Relaxed crystal structures

GdPt3Ge (P4mm), relaxed in r2SCAN:
{"group": "P4mm", "cell": {"a": 4.057, "c": 5.705}, "sites": [["Gd", "1a", 0, 0, 0], ["Pt", "1b", 0.5, 0.5, 0.083], ["Pt", "2c", 0.5, 0, 0.4219], ["Ge", "1b", 0.5, 0.5, 0.6704]]}

LaRh3Ge (P4mm), relaxed in r2SCAN:
{"group": "P4mm", "cell": {"a": 4.175, "c": 5.268}, "sites": [["La", "1a", 0, 0, 0], ["Rh", "1b", 0.5, 0.5, 0.1569], ["Rh", "2c", 0.5, 0, 0.4688], ["Ge", "1b", 0.5, 0.5, 0.7104]]}

ThPt3Ge (P4mm), relaxed in r2SCAN:
{"group": "P4mm", "cell": {"a": 4.1, "c": 5.688}, "sites": [["Th", "1a", 0, 0, 0], ["Pt", "1b", 0.5, 0.5, 0.1167], ["Pt", "2c", 0.5, 0, 0.4493], ["Ge", "1b", 0.5, 0.5, 0.6945]]}

PaPt3Ge (P4mm), relaxed in r2SCAN:
{"group": "P4mm", "cell": {"a": 4.024, "c": 5.74}, "sites": [["Pa", "1a", 0, 0, 0], ["Pt", "1b", 0.5, 0.5, 0.0938], ["Pt", "2c", 0.5, 0, 0.4222], ["Ge", "1b", 0.5, 0.5, 0.6772]]}

UPt3Ge (P4mm), relaxed in r2SCAN:
{"group": "P4mm", "cell": {"a": 4.052, "c": 5.764}, "sites": [["U", "1a", 0, 0, 0], ["Pt", "1b", 0.5, 0.5, 0.0784], ["Pt", "2c", 0.5, 0, 0.4152], ["Ge", "1b", 0.5, 0.5, 0.6639]]}

ScPt3Ge (P4mm), relaxed in r2SCAN:
{"group": "P4mm", "cell": {"a": 3.925, "c": 5.886}, "sites": [["Sc", "1a", 0, 0, 0], ["Pt", "1b", 0.5, 0.5, 0.0132], ["Pt", "2c", 0.5, 0, 0.3525], ["Ge", "1b", 0.5, 0.5, 0.6151]]}

PaPt3Ge (P4/nmm), relaxed in r2SCAN:
{"group": "P4/nmm", "origin": 2, "cell": {"a": 4.033, "c": 11.391}, "sites": [["Pt", "2a", 0.75, 0.25, 0], ["Pt", "2b", 0.75, 0.25, 0.5], ["Ge", "2c", 0.25, 0.25, 0.1273], ["Pt", "2c", 0.25, 0.25, 0.3359], ["Pa", "2c", 0.25, 0.25, 0.7164]]}

PaPt3Ge (I4mm), relaxed in r2SCAN:
{"group": "I4mm", "cell": {"a": 4.019, "c": 11.358}, "sites": [["Pa", "2a", 0, 0, 0], ["Pt", "2a", 0, 0, 0.5675], ["Pt", "4b", 0, 0.5, 0.2325], ["Ge", "2a", 0, 0, 0.3578]]}
